Relaxed structures from a DFT study of an O vacancy near the interface of monoclinic HfO2(001) on amorphous SiO2

They can include metastable forms and reference structures, such as a clean host or a free molecule. Learned potentials proposed many of the starting structures, and made any amorphous part.

A periodic cell (Hf100O355Si78, charge -2), relaxed in HSE06:
533
Lattice="11.5873 11.5557 0 -11.3424 11.5557 0 0 0 26.6217" pbc="T T T"
O 0.523 4.082 0.043
O 3.371 11.321 0.041
O -0.968 1.829 0.094
O 2.883 8.623 0.082
O -3.525 8.862 0.106
O -8.011 11.333 0.098
O -0.889 13.449 0.143
O 0.698 15.658 0.092
O 3.015 20.217 0.076
O 1.131 6.724 0.176
O -5.209 15.698 0.314
O 6.277 15.696 0.3
O 1.381 18.298 0.273
O -1.838 5.306 0.515
O 0.591 9.303 0.498
O -8.563 13.868 0.517
O 2.893 13.851 0.53
O 0.689 20.845 0.479
Hf 5.692 11.364 0.63
O -3.895 11.826 0.636
O 7.546 11.871 0.585
O 5.56 6.943 0.709
Hf -5.788 11.417 0.695
O -1.675 16.731 0.683
O -6.032 7.03 0.762
Hf 3.671 6.805 0.929
Hf -1.464 20.398 0.91
Hf -1.469 9.032 0.962
Hf 3.63 18.329 0.957
Hf 0.777 2.234 1.217
Hf -3.712 4.476 1.244
Hf 0.893 13.819 1.223
Hf -3.586 16.095 1.249
Hf 9.248 12.296 1.375
Hf -2.235 12.38 1.428
Hf 4.842 14.735 1.386
Hf -6.607 14.769 1.405
Hf -9.093 10.091 1.532
Hf 2.405 10.108 1.529
Hf 0.132 5.596 1.573
Hf 7.022 7.902 1.562
Hf 0.239 17.142 1.612
Hf -4.656 7.989 1.665
O 3.615 4.936 1.768
O 5.914 9.701 1.807
O -10.155 11.875 1.772
O 1.298 11.874 1.765
O 8.442 14.238 1.807
O -3.068 14.261 1.848
O 3.75 16.447 1.767
O -5.611 9.735 1.888
O -0.848 7.363 1.989
O -0.611 18.92 2.089
O -1.347 10.7 2.402
O 10.124 10.716 2.443
O -5.887 12.998 2.369
O 5.594 13.011 2.36
O 0.904 3.784 2.534
O -3.724 6.172 2.455
O 3.296 8.341 2.536
O -8.19 8.365 2.559
O 1.039 15.321 2.578
O -3.584 17.622 2.627
O -0.645 1.758 2.731
O -2.853 8.675 2.716
O 3.889 10.954 2.721
O 1.635 6.273 2.842
O 8.61 8.667 2.777
O -7.622 10.962 2.777
O -0.528 13.306 2.755
O -5.098 15.563 2.843
O 6.433 15.58 2.822
O 1.848 17.813 2.852
O -1.149 5.121 3.22
O -7.82 14.414 3.233
O 3.673 14.396 3.234
O 1.259 9.74 3.255
O -3.207 12.123 3.302
O 8.235 12.103 3.256
O -0.948 16.692 3.336
O 1.373 21.296 3.278
O 5.91 7.545 3.428
O -5.58 7.583 3.487
Hf 4.916 9.307 3.646
Hf -11.152 11.545 3.632
Hf 0.34 11.557 3.639
Hf 2.617 4.631 3.685
Hf -1.97 6.975 3.694
Hf -6.643 9.35 3.731
Hf 7.273 13.834 3.657
Hf -4.201 13.871 3.689
Hf 2.753 16.161 3.703
Hf -1.841 18.525 3.713
Hf -7.383 12.612 4.017
Hf 4.109 12.583 4.005
Hf -0.61 3.356 4.139
Hf 1.786 7.938 4.109
Hf -2.803 10.305 4.09
Hf 8.693 10.304 4.08
Hf 1.878 19.483 4.123
Hf -5.146 5.691 4.165
Hf -0.475 14.908 4.175
Hf -5.019 17.252 4.184
O 6.676 10.023 4.447
O 2.069 12.334 4.401
O -9.414 12.35 4.409
O -2.611 3.037 4.505
O 4.311 5.394 4.487
O -4.816 10.031 4.458
O -2.484 14.602 4.527
O 4.453 16.941 4.492
O -0.239 7.575 4.553
O -0.104 19.108 4.614
O -0.922 10.551 5.041
O -5.49 12.871 5.04
O 5.99 12.87 5.026
O 1.299 3.642 5.098
O -3.248 5.935 5.111
O 3.657 8.245 5.129
O 10.559 10.551 5.072
O 1.44 15.184 5.125
O -7.824 8.245 5.154
O -3.11 17.486 5.189
O -0.321 1.472 5.333
O -7.093 10.717 5.346
O 4.393 10.706 5.305
O -0.176 13.007 5.344
O 2.06 6.083 5.417
O -2.511 8.386 5.372
O -4.732 15.327 5.401
O 6.726 15.339 5.386
O 2.195 17.623 5.439
O -2.376 19.941 5.398
O -0.969 4.391 5.949
O 1.373 8.976 5.904
O -3.183 11.294 5.93
O 8.285 11.317 5.917
O -7.75 13.603 5.904
O 3.728 13.588 5.897
O 1.494 20.526 5.933
O -5.503 6.599 6.049
O -0.831 15.902 6.01
O 5.958 6.616 6.055
Hf 1.592 1.737 6.264
Hf -2.982 4.056 6.329
Hf -0.602 8.624 6.321
Hf -5.185 10.968 6.28
Hf 6.288 10.959 6.26
Hf 1.73 13.29 6.272
Hf 3.933 6.364 6.356
Hf -2.854 15.618 6.355
Hf 4.056 17.914 6.37
Hf -0.482 20.172 6.351
Hf -8.357 9.654 6.734
Hf 3.128 9.655 6.701
Hf -1.435 11.972 6.704
Hf 10.029 11.973 6.702
Hf -6.026 14.306 6.709
Hf 5.443 14.304 6.7
Hf 0.774 5.066 6.771
Hf -3.762 7.352 6.779
Hf 0.904 16.617 6.798
Hf -3.628 18.9 6.795
O -9.327 11.447 7.044
O 2.147 11.44 7.033
O 4.37 4.537 7.143
O -4.747 9.128 7.105
O 6.728 9.13 7.104
O -2.371 13.782 7.143
O 9.099 13.797 7.134
O 4.49 16.086 7.144
O -0.151 6.858 7.228
O -0.02 18.406 7.263
O -0.583 10.278 7.639
O 6.336 12.607 7.649
O 1.651 3.36 7.709
O -5.131 12.609 7.662
O 1.782 14.905 7.726
O -0.462 21.839 7.66
O -2.893 5.66 7.764
O -7.461 7.963 7.767
O 4.007 7.967 7.753
O -2.761 17.208 7.811
O 0.108 1.293 7.948
O -6.675 10.524 7.931
O 4.788 10.524 7.911
O 2.452 5.922 8.036
O -2.108 8.194 8.034
O 0.235 12.841 7.952
O -4.315 15.182 8.003
O 7.148 15.184 7.989
O 2.582 17.472 8.055
O -1.979 19.746 8.053
O 2.016 9.298 8.487
O -2.512 11.633 8.523
O 8.949 11.638 8.518
O -7.061 13.988 8.54
O 4.41 13.985 8.536
O 2.138 20.859 8.515
O -0.311 4.708 8.614
O -4.798 7.036 8.68
O 6.665 7.034 8.688
O -0.17 16.263 8.65
Hf -5.793 8.809 8.93
Hf 5.674 8.809 8.918
Hf -10.373 11.114 8.867
Hf 1.099 11.103 8.857
Hf -3.426 13.426 8.898
Hf 8.036 13.428 8.886
Hf 3.325 4.21 8.958
Hf 3.451 15.758 8.969
Hf -1.23 6.512 9.053
Hf -1.102 18.064 9.077
Hf -2.084 9.832 9.349
Hf 4.834 12.149 9.266
Hf -6.634 12.154 9.279
Hf 0.163 2.895 9.361
Hf -4.36 5.205 9.419
Hf 2.492 7.559 9.429
Hf 9.385 9.837 9.352
Hf 0.29 14.441 9.373
Hf -4.234 16.762 9.439
Hf 2.617 19.111 9.449
O -4.069 9.532 9.735
O 7.399 9.533 9.729
O -8.63 11.812 9.669
O 2.836 11.808 9.66
O -1.824 2.438 9.869
O 0.528 7.11 9.912
O -1.7 13.991 9.88
O -6.244 16.448 9.863
O 5.224 16.451 9.862
O 0.659 18.662 9.937
O -0.207 10.128 10.197
O 6.714 12.395 10.246
O -0.082 21.688 10.209
O 2.021 3.178 10.303
O -4.752 12.396 10.257
O 2.148 14.73 10.312
O -2.503 5.375 10.391
O -7.039 7.736 10.392
O 4.422 7.737 10.382
O -2.38 16.938 10.429
O 0.47 0.993 10.547
O -6.322 10.227 10.513
O 5.143 10.227 10.499
O 0.596 12.54 10.547
O -4 14.846 10.537
O 7.461 14.846 10.523
O 2.831 5.598 10.628
O 2.96 17.149 10.643
O -1.771 7.906 10.737
O -1.641 19.464 10.748
O 2.109 8.839 11.094
O -2.492 10.948 11.14
O 8.974 10.951 11.139
O -7.019 13.177 11.07
O 4.446 13.172 11.06
O 2.236 20.392 11.114
O -0.211 3.876 11.248
O -0.083 15.413 11.269
O -4.744 6.124 11.525
Hf -9.016 12.765 11.517
Hf 2.452 12.762 11.514
O -4.63 17.679 11.525
Hf -2.246 3.63 11.572
Hf 4.709 5.928 11.611
Hf 7.067 10.449 11.592
Hf -4.399 10.455 11.6
Hf -2.118 15.18 11.591
Hf 4.838 17.481 11.618
Hf 0.117 8.251 11.697
Hf 0.243 19.806 11.715
Hf -0.705 11.53 11.823
Hf 10.76 11.531 11.826
Hf -5.209 13.756 11.791
Hf 6.256 13.751 11.779
Hf -7.612 9.468 11.894
Hf 3.851 9.464 11.879
Hf 1.557 4.59 12.017
Hf 1.681 16.142 12.03
O 3.025 11.138 12.344
Hf -3.049 7.032 12.385
O -3.933 8.761 12.388
O 7.535 8.755 12.377
O -8.439 11.144 12.351
Hf -2.924 18.58 12.38
O -6.33 15.411 12.492
O 5.136 15.408 12.482
O 1.462 6.875 12.562
O 1.589 18.426 12.576
O -0.44 9.837 12.707
O -0.321 21.396 12.716
O 2.543 2.891 12.843
O -1.706 13.193 12.807
O 9.76 13.201 12.796
O 2.668 14.441 12.846
O -4.142 12.225 12.882
O 7.326 12.226 12.872
O -7.458 7.714 13.003
O 3.998 7.719 12.996
O -3.726 14.623 13.045
O 7.738 14.626 13.031
O -2.111 4.941 13.084
O -6.009 10.505 13.09
O 5.46 10.503 13.076
O -1.984 16.486 13.104
O -0.977 7.07 13.183
O -10.654 12.206 13.156
O 0.813 12.204 13.153
O -0.853 18.619 13.189
O 3.289 5.394 13.261
O 3.419 16.946 13.271
Si -7.345 14.664 13.538
Si 4.126 14.659 13.532
O 0.48 4.779 13.647
Si 2.713 6.883 13.578
O -6.566 13.156 13.607
O 4.906 13.153 13.595
Si -3.097 13.255 13.646
Si 8.369 13.26 13.633
Si 2.845 18.435 13.586
O 0.608 16.334 13.663
Si -0.873 5.577 13.931
Si -0.747 17.13 13.945
Si -6.316 11.607 14.233
Si 5.157 11.604 14.22
O 1.598 9.812 14.27
O 1.725 21.371 14.27
O -3.385 6.924 14.376
O -3.271 18.48 14.368
Si -10.647 11.271 14.461
Si 0.822 11.271 14.46
O 4.028 15.074 15.046
O 2.295 7.396 15.06
O -0.68 11.012 15.064
O 10.781 11.008 15.065
O -7.545 11.057 15.084
O 3.924 11.053 15.065
O -7.451 15.082 15.051
O 2.428 18.954 15.065
O -3.154 13.234 15.272
O 8.313 13.239 15.259
O -5.213 11.802 15.387
O 6.256 11.8 15.377
O -1.047 5.366 15.535
Si 1.616 8.79 15.537
O -0.923 16.926 15.549
Si 1.736 20.345 15.534
O -2.492 9.1 15.571
O 8.963 9.096 15.579
O -9.842 11.95 15.718
O 1.632 11.947 15.715
Si -3.223 7.651 15.783
Si -3.119 19.204 15.777
O 0.076 8.648 15.983
Si -1.108 9.77 16.021
O 0.192 20.191 15.957
Si -0.988 21.317 16.017
Si -4.463 12.941 16.232
Si 7.009 12.936 16.223
Si -8.577 11.118 16.304
Si 2.902 11.116 16.292
O -4.672 7.85 16.447
O 6.769 7.851 16.431
O -5.357 14.292 16.437
O 6.115 14.285 16.442
Si -6.752 15.132 16.49
Si 4.723 15.132 16.484
O -9.013 9.588 16.679
O 2.471 9.586 16.672
O 4.756 5.147 16.804
O 4.893 16.705 16.787
O -2.408 6.881 16.986
O -2.322 18.424 16.985
Si -1.189 5.83 17.072
Si -1.089 17.39 17.084
O -1.237 10.332 17.513
O 10.249 10.314 17.514
O -7.831 14.504 17.503
O 3.635 14.516 17.494
O 0.185 6.528 17.568
O -6.889 7.707 17.644
O -7.958 11.865 17.581
O 3.531 11.871 17.56
O 0.263 18.121 17.585
O 4.582 7.696 17.687
O -4.152 12.336 17.698
O 7.335 12.323 17.681
Si -5.383 8.317 17.799
Si 6.091 8.307 17.805
O -5.158 9.905 17.887
O 6.314 9.896 17.889
Si 4.315 17.708 17.926
Si 4.216 6.137 17.971
O 2.735 17.561 18.11
O -1.44 4.669 18.22
O 2.64 5.985 18.199
O -1.322 16.23 18.234
Si -8.283 13.239 18.38
Si 3.192 13.24 18.361
O 1.489 1.716 18.715
Si -4.446 11.093 18.723
Si 7.037 11.085 18.711
O 1.62 13.252 18.692
Si 1.202 6.36 18.803
Si 1.321 17.928 18.78
Si -1.411 10.597 19.08
Si 10.068 10.583 19.08
O -4.837 7.706 19.208
O 6.674 7.693 19.199
O 5.022 5.65 19.277
O 5.073 17.229 19.264
O -3.007 10.704 19.377
O 8.471 10.689 19.368
O -0.61 11.941 19.456
O 10.857 11.933 19.454
O 1.301 7.719 19.648
O 1.454 19.276 19.637
Si -0.769 4.377 19.701
O -7.379 13.286 19.697
O 4.099 13.292 19.676
Si -0.626 15.938 19.704
O 0.784 16.736 19.727
O 0.636 5.182 19.752
Si 0.377 1.468 19.87
O -0.728 9.398 19.928
O -5.522 11.406 19.882
O 5.965 11.415 19.867
Si 0.511 13.024 19.854
O -0.593 20.941 19.931
O -0.456 2.834 20.014
O -0.31 14.392 19.997
Si -5.358 6.445 20.076
Si 6.171 6.439 20.087
O -4.118 5.463 20.331
O -3.927 17.03 20.367
Si 0.714 8.931 20.512
O -9.649 10.123 20.469
O 1.814 10.129 20.454
Si 0.848 20.47 20.514
Si -6.535 12.355 20.703
Si 4.947 12.363 20.677
O -1.706 4.865 20.925
O -1.532 16.413 20.953
O -10.168 12.549 21.218
O 1.316 12.557 21.199
O -6.045 6.846 21.492
O 5.477 6.848 21.498
O 3.812 11.551 21.532
O -5.531 13.295 21.527
O 5.943 13.309 21.504
Si -3.169 5.028 21.562
Si -9.279 11.228 21.609
Si 2.211 11.239 21.583
O -7.675 11.55 21.564
Si -2.993 16.567 21.605
O -6.082 15.787 22.014
O 5.325 15.788 21.993
O 0.529 8.512 22.066
O -3.577 15.129 22.149
O 0.666 20.024 22.059
O 7.844 15.169 22.163
Si -5.086 14.57 22.394
Si 6.338 14.587 22.385
Si 5.067 5.735 22.604
Si 5.112 17.284 22.588
O -3.2 6.214 22.684
O -3.018 17.713 22.755
O -9.764 10.587 23.034
O 1.754 10.61 23.019
O 3.56 5.846 23.11
O 3.611 17.395 23.101
Si 0.755 9.365 23.424
Si 0.858 20.857 23.434
O -5.494 5.885 23.86
O -5.277 14.035 23.916
O 6.128 14.059 23.903
O -5.319 17.433 23.888
Si -4.09 6.638 23.992
O -0.654 9.913 23.959
O -0.575 21.32 23.989
Si -3.898 18.165 24.072
O -4.337 8.206 24.247
O 7.163 8.197 24.213
O 1.695 4.695 24.345
O 10.314 12.225 24.314
O -0.219 2.978 24.412
O 8.282 10.495 24.392
O -1.239 12.35 24.359
O 1.703 16.355 24.381
O -3.159 10.442 24.5
O -0.289 14.739 24.499
Si 3.209 5.18 24.554
O 1.328 8.417 24.594
O -7.808 12.993 24.591
O 3.603 12.988 24.569
Si 3.244 16.752 24.559
O 1.467 19.918 24.595
O -0.775 5.49 24.749
Si -1.642 10.842 24.818
Si 9.804 10.759 24.816
Si -6.534 13.995 24.912
Si 4.864 14.001 24.89
O -7.212 15.448 24.907
O 4.156 15.44 24.879
Si 0.324 4.359 25.06
O -0.666 17.343 25.091
Si -0.354 1.603 25.205
Si 7.253 9.511 25.187
Si -0.32 13.323 25.227
Si 0.331 16.105 25.166
O -3.331 6.041 25.293
Si -4.175 9.449 25.295
O -3.204 17.587 25.402
O 5.901 10.296 25.564
O 3.429 6.219 25.709
O -5.507 10.229 25.708
O -10.197 12.639 25.68
O 1.199 12.778 25.652
O 3.583 17.767 25.708
Si -1.79 6.219 25.77
O -1.346 7.73 25.991
Si -8.564 12.663 25.992
Si 2.839 12.678 25.969
Si 1.384 8.199 26.192
Si -1.791 18.073 26.192
Si 1.511 19.766 26.204
O -1.481 10.799 26.43
O 9.937 10.765 26.427
O -6.145 13.384 26.377
O 5.277 13.399 26.353
O 7.899 9.046 26.617
